Relaxed structures: P-43m Cu3NbSe4(110) on P-4m2 CdZnTe2(100) [zincblende (110)]

2 cells of Cu3NbSe4(110) on 3 of CdZnTe2(100), with [1-10] along [011]; the film is strained by −1.7% and −3.5% in the plane and +2.1% along its normal. The learned potential PET-MAD placed the film on the substrate, for up to three pairs of terminations. DFT then relaxed up to 6 Å on each side of the interface, with the rest of the substrate held and the rest of the film rigid, and the same atoms of each slab alone.

The interface (15 Cd, 36 Cu, 12 Nb, 48 Se, 30 Te and 15 Zn atoms), relaxed in r2SCAN+rVV10:
156
Lattice="4.4305 6.3806 0 -8.861 6.3806 0 0 0 60.48" pbc="T T F"
Te -0.002 1.645 7.048
Te -4.432 8.025 7.048
Te -0.002 8.025 7.048
Zn -2.219 2.778 7.837
Zn -6.649 9.159 7.837
Zn -2.218 9.159 7.837
Cd 0.002 0.088 9.392
Cd -4.429 6.468 9.392
Cd 0.001 6.468 9.392
Te -2.216 4.718 9.562
Te 2.215 4.718 9.562
Te -2.216 11.098 9.562
Te 0 1.727 11.717
Zn -2.215 3.19 11.717
Zn 2.215 3.19 11.717
Te -4.431 8.108 11.717
Te 0 8.108 11.717
Zn -2.215 9.571 11.717
Cd 0 0 13.932
Te -2.215 4.653 13.932
Te 2.215 4.653 13.932
Cd -4.43 6.381 13.932
Cd 0 6.381 13.932
Te -2.215 11.034 13.932
Te 0 1.727 16.147
Zn -2.215 3.19 16.147
Zn 2.215 3.19 16.147
Te -4.431 8.108 16.147
Te 0 8.108 16.147
Zn -2.215 9.571 16.147
Cd 0 0 18.363
Te -2.215 4.653 18.363
Te 2.215 4.653 18.363
Cd -4.43 6.381 18.363
Cd 0 6.381 18.363
Te -2.215 11.034 18.363
Te 0 1.727 20.578
Zn -2.215 3.19 20.578
Zn 2.215 3.19 20.578
Te -4.431 8.108 20.578
Te 0 8.108 20.578
Zn -2.215 9.571 20.578
Te -2.216 4.658 22.759
Te 2.221 4.683 22.773
Cd -8.814 6.355 22.758
Cd -4.452 6.387 22.808
Cd -0.013 6.399 22.795
Te -2.205 10.99 22.827
Zn -2.125 3.092 24.89
Te 0.104 1.701 24.97
Te -0.021 8.184 24.98
Zn -6.589 9.612 24.985
Te -4.449 8.064 25.061
Zn -2.298 9.659 25.144
Cd 0.003 6.071 26.718
Te -2.259 4.581 27.013
Cd -4.651 6.114 27.062
Te 2.362 4.758 27.17
Cd -8.581 6.343 27.155
Te -2.278 10.741 27.512
Se -0.027 2.031 29.012
Cu 1.957 3.289 29.118
Cu -1.911 3.452 29.203
Se -3.739 7.013 29.404
Se -3.494 2.836 30.921
Nb -3.127 5.306 31.025
Se -5.632 9.36 31.086
Nb 1.098 1.737 31.187
Se -7.364 5.752 31.242
Cu -5.273 6.989 31.223
Se -0.738 5.684 31.279
Cu -1.257 3.377 31.615
Cu -4.212 3.525 33.189
Se 2.366 5.808 33.208
Se -4.211 5.927 33.171
Cu -8.575 6.448 33.189
Cu -1.917 6.539 33.187
Se -2.019 9.004 33.19
Se 0.051 2.46 33.312
Cu 2.246 3.414 33.255
Se -3.042 2.645 35.212
Se -0.931 5.739 35.215
Se -7.473 5.835 35.212
Cu 1.318 6.603 35.216
Nb -0.91 8.188 35.212
Se -5.361 8.929 35.215
Cu -3.112 9.793 35.216
Nb -5.341 11.378 35.212
Se 0.178 2.611 37.249
Cu -4.186 3.384 37.234
Se -4.252 5.801 37.249
Se 2.394 5.803 37.233
Cu -8.617 6.574 37.234
Cu -1.973 6.577 37.25
Se -2.036 8.993 37.233
Cu -6.404 9.767 37.25
Se -3.146 2.549 39.272
Cu -0.897 3.413 39.273
Nb -3.126 4.998 39.269
Se -7.576 5.739 39.272
Se -0.827 5.835 39.269
Cu -5.327 6.603 39.273
Nb -7.556 8.188 39.269
Se -5.258 9.025 39.269
Se 0.179 2.613 41.291
Cu -4.189 3.386 41.307
Se -4.252 5.803 41.291
Se 2.393 5.801 41.306
Cu -8.619 6.577 41.307
Cu -1.971 6.574 41.291
Se -2.037 8.992 41.306
Cu -6.402 9.765 41.291
Se -3.042 2.645 43.327
Se -0.931 5.739 43.33
Se -7.473 5.835 43.327
Cu 1.318 6.603 43.331
Nb -0.91 8.188 43.327
Se -5.361 8.929 43.33
Cu -3.112 9.793 43.331
Nb -5.341 11.378 43.327
Cu -4.186 3.384 45.349
Se 2.394 5.803 45.348
Cu -8.617 6.574 45.349
Se -2.036 8.993 45.348
Se 0.178 2.611 45.364
Se -4.252 5.801 45.364
Cu -1.973 6.577 45.365
Cu -6.404 9.767 45.365
Se -3.146 2.549 47.387
Cu -0.897 3.413 47.388
Nb -3.126 4.998 47.384
Se -7.576 5.739 47.387
Se -0.827 5.835 47.384
Cu -5.327 6.603 47.388
Nb -7.556 8.188 47.384
Se -5.258 9.025 47.384
Se 0.171 2.611 49.397
Cu -4.249 3.38 49.379
Se -4.259 5.801 49.397
Cu -1.942 6.523 49.441
Cu -8.679 6.571 49.379
Cu -6.372 9.713 49.441
Se 2.365 5.752 49.458
Se -2.065 8.943 49.458
Se -2.988 2.668 51.307
Se -7.418 5.859 51.307
Se -0.923 5.771 51.493
Cu 1.334 6.623 51.462
Nb -0.909 8.177 51.478
Se -5.354 8.961 51.493
Cu -3.096 9.813 51.462
Nb -5.34 11.368 51.478
Cu 0.14 0.498 52.933
Cu -4.29 3.688 52.933
Se 2.502 6.029 53.482
Se -1.929 9.22 53.482

The strained slab of P-43m Cu3NbSe4(110) alone (36 Cu, 12 Nb and 48 Se atoms), relaxed in r2SCAN+rVV10:
96
Lattice="4.4305 6.3806 0 -8.861 6.3806 0 0 0 38.4" pbc="T T F"
Se -4.319 5.729 7.022
Se 0.267 2.888 7.101
Cu 2.395 3.628 7.574
Nb -3.167 5.011 8.953
Se -7.731 5.755 8.972
Cu -5.457 6.483 8.952
Se -3.075 2.561 9.054
Cu -0.852 3.547 9.136
Se -0.891 5.93 9.054
Nb -7.599 8.167 9.052
Se -5.208 8.923 9.174
Cu -4.174 3.371 11.031
Se -4.359 5.784 11.016
Se 2.384 5.742 11.11
Cu -8.618 6.493 11.073
Cu -2.061 6.526 11.056
Se -2.02 8.943 11.123
Cu -6.399 9.701 11.104
Se 0.209 2.535 11.172
Cu -1.751 3.999 11.44
Se -3.03 2.59 13.12
Se -0.918 5.685 13.123
Se -7.461 5.781 13.12
Cu 1.33 6.549 13.124
Nb -0.898 8.134 13.12
Se -5.349 8.875 13.123
Cu -3.1 9.739 13.124
Nb -5.329 11.324 13.12
Cu -4.174 3.33 15.143
Se 2.406 5.749 15.142
Cu -8.605 6.52 15.143
Se -2.024 8.939 15.142
Se 0.19 2.557 15.157
Se -4.24 5.747 15.157
Cu -1.961 6.522 15.159
Cu -6.392 9.713 15.159
Se -3.134 2.494 17.181
Cu -0.885 3.358 17.182
Nb -3.113 4.943 17.178
Se -7.564 5.685 17.181
Se -0.815 5.781 17.178
Cu -5.315 6.549 17.182
Nb -7.544 8.134 17.178
Se -5.245 8.971 17.178
Se 0.191 2.558 19.2
Cu -4.176 3.332 19.216
Se -4.239 5.749 19.2
Se 2.406 5.747 19.215
Cu -8.607 6.522 19.216
Cu -1.959 6.52 19.2
Se -2.025 8.937 19.215
Cu -6.389 9.71 19.2
Se -3.03 2.59 21.235
Se -0.918 5.685 21.238
Se -7.461 5.781 21.235
Cu 1.33 6.549 21.239
Nb -0.898 8.134 21.235
Se -5.349 8.875 21.238
Cu -3.1 9.739 21.239
Nb -5.329 11.324 21.235
Se 0.19 2.557 23.272
Cu -4.174 3.33 23.258
Se -4.24 5.747 23.272
Se 2.406 5.749 23.257
Cu -8.605 6.52 23.258
Cu -1.961 6.522 23.274
Se -2.024 8.939 23.257
Cu -6.392 9.713 23.274
Se -3.134 2.494 25.296
Cu -0.885 3.358 25.297
Nb -3.113 4.943 25.293
Se -7.564 5.685 25.296
Se -0.815 5.781 25.293
Cu -5.315 6.549 25.297
Nb -7.544 8.134 25.293
Se -5.245 8.971 25.293
Se 0.184 2.557 27.305
Cu -4.237 3.326 27.288
Se -4.247 5.747 27.305
Cu -8.667 6.516 27.288
Se 2.378 5.698 27.367
Cu -1.93 6.469 27.35
Se -2.053 8.888 27.367
Cu -6.36 9.659 27.35
Se -2.976 2.614 29.216
Se -7.406 5.804 29.216
Se -0.911 5.717 29.402
Cu 1.346 6.568 29.371
Nb -0.897 8.123 29.387
Se -5.342 8.907 29.402
Cu -3.084 9.759 29.371
Nb -5.327 11.313 29.387
Cu 0.152 0.444 30.842
Cu -4.278 3.634 30.842
Se 2.514 5.975 31.39
Se -1.917 9.165 31.39

The interface (15 Cd, 36 Cu, 12 Nb, 48 Se, 30 Te and 15 Zn atoms), relaxed in r2SCAN+rVV10:
156
Lattice="4.4305 6.3806 0 -8.861 6.3806 0 0 0 60.48" pbc="T T F"
Te -2.219 4.465 7.149
Te 2.211 4.465 7.149
Te -2.219 10.846 7.149
Cd -4.434 5.92 7.868
Cd -0.004 5.92 7.868
Cd -4.434 12.3 7.868
Te -0.003 1.747 9.514
Zn -2.218 3.23 9.455
Zn 2.213 3.23 9.455
Te -4.434 8.128 9.514
Te -0.003 8.128 9.514
Zn -2.218 9.61 9.455
Cd 0 0 11.718
Te -2.215 4.653 11.718
Te 2.215 4.653 11.718
Cd -4.43 6.381 11.718
Cd 0 6.381 11.718
Te -2.215 11.034 11.718
Te 0 1.727 13.934
Zn -2.215 3.19 13.934
Zn 2.215 3.19 13.934
Te -4.431 8.108 13.934
Te 0 8.108 13.934
Zn -2.215 9.571 13.934
Cd 0 0 16.149
Te -2.215 4.653 16.149
Te 2.215 4.653 16.149
Cd -4.43 6.381 16.149
Cd 0 6.381 16.149
Te -2.215 11.034 16.149
Te 0 1.727 18.364
Zn -2.215 3.19 18.364
Zn 2.215 3.19 18.364
Te -4.431 8.108 18.364
Te 0 8.108 18.364
Zn -2.215 9.571 18.364
Cd 0 0 20.579
Te -2.215 4.653 20.579
Te 2.215 4.653 20.579
Cd -4.43 6.381 20.579
Cd 0 6.381 20.579
Te -2.215 11.034 20.579
Te -0.034 1.76 22.746
Zn -2.281 3.222 22.822
Zn 2.199 3.188 22.771
Te -0.002 8.043 22.836
Te -4.433 8.11 22.826
Zn -2.18 9.525 22.755
Cd -4.329 12.563 24.721
Te 2.121 4.762 24.917
Te -2.071 11.018 24.948
Te -2.267 4.621 25.073
Cd -4.367 6.501 25.15
Cd -0.162 6.506 25.214
Zn -6.754 9.231 26.658
Te -0.052 1.449 27.019
Zn -2.392 2.799 27.019
Zn -2.084 9.663 27.222
Te -4.418 8.312 27.352
Te -0.171 7.924 27.591
Se -6.755 5.336 28.921
Cu 0.648 2.852 28.966
Cu -4.757 6.595 29.092
Se -1.664 3.676 29.265
Se 3.093 5.98 30.781
Cu -7.869 6.376 30.929
Nb -0.978 1.99 30.971
Nb -5.544 4.878 31.02
Se -3.41 6.122 30.992
Se 1.489 2.391 31.11
Cu -3.078 3.736 31.21
Se -0.755 8.894 31.172
Cu 0.282 3.342 33.006
Se -6.746 5.684 33.004
Se 0.102 5.779 33.04
Cu 2.36 6.62 33
Se -2.004 2.664 33.099
Cu -4.507 6.579 33.107
Se -4.361 8.979 33.063
Cu -2.027 9.675 33.062
Se 1.198 2.529 35.068
Nb 1.219 4.978 35.065
Se -3.232 5.719 35.068
Se 3.517 5.815 35.065
Cu -0.983 6.583 35.069
Nb -3.212 8.168 35.065
Se -0.913 9.005 35.065
Cu -5.414 9.774 35.069
Se -2.123 2.591 37.102
Cu 0.156 3.366 37.103
Se -6.554 5.781 37.102
Se 0.093 5.783 37.087
Cu -4.275 6.557 37.103
Cu 2.373 6.554 37.087
Se -4.338 8.973 37.087
Cu -2.057 9.745 37.087
Nb -0.997 1.788 39.123
Se 1.302 2.625 39.123
Cu -3.199 3.393 39.127
Nb -5.427 4.978 39.123
Se 3.414 5.719 39.126
Se -3.129 5.815 39.123
Cu -7.629 6.583 39.127
Se -1.017 8.909 39.126
Se -2.123 2.593 41.144
Cu 0.158 3.364 41.145
Se -6.553 5.783 41.144
Cu -4.273 6.554 41.145
Se 0.092 5.781 41.159
Cu 2.371 6.557 41.161
Se -4.338 8.972 41.159
Cu -2.06 9.747 41.161
Se 1.198 2.529 43.183
Nb 1.219 4.978 43.18
Se -3.232 5.719 43.183
Se 3.517 5.815 43.18
Cu -0.983 6.583 43.184
Nb -3.212 8.168 43.18
Se -0.913 9.005 43.18
Cu -5.414 9.774 43.184
Se -2.123 2.591 45.217
Cu 0.156 3.366 45.218
Se -6.554 5.781 45.217
Se 0.093 5.783 45.202
Cu -4.275 6.557 45.218
Cu 2.373 6.554 45.202
Se -4.338 8.973 45.202
Cu -2.057 9.745 45.202
Nb -0.997 1.788 47.238
Se 1.302 2.625 47.238
Cu -3.199 3.393 47.242
Nb -5.427 4.978 47.238
Se 3.414 5.719 47.241
Se -3.129 5.815 47.238
Cu -7.629 6.583 47.242
Se -1.017 8.909 47.241
Cu 2.311 6.551 49.233
Cu -2.12 9.741 49.233
Se -2.13 2.591 49.25
Cu 0.187 3.313 49.295
Se 0.064 5.732 49.312
Se -6.561 5.782 49.25
Cu -4.243 6.503 49.295
Se -4.366 8.923 49.312
Se 3.572 5.839 51.161
Se -0.859 9.029 51.161
Se 1.206 2.561 51.346
Nb 1.22 4.967 51.332
Se -3.225 5.751 51.346
Cu -0.967 6.603 51.316
Nb -3.211 8.157 51.332
Cu -5.398 9.793 51.316
Cu 2.269 6.859 52.786
Cu -2.161 10.049 52.786
Se 0.2 6.009 53.335
Se -4.23 9.2 53.335
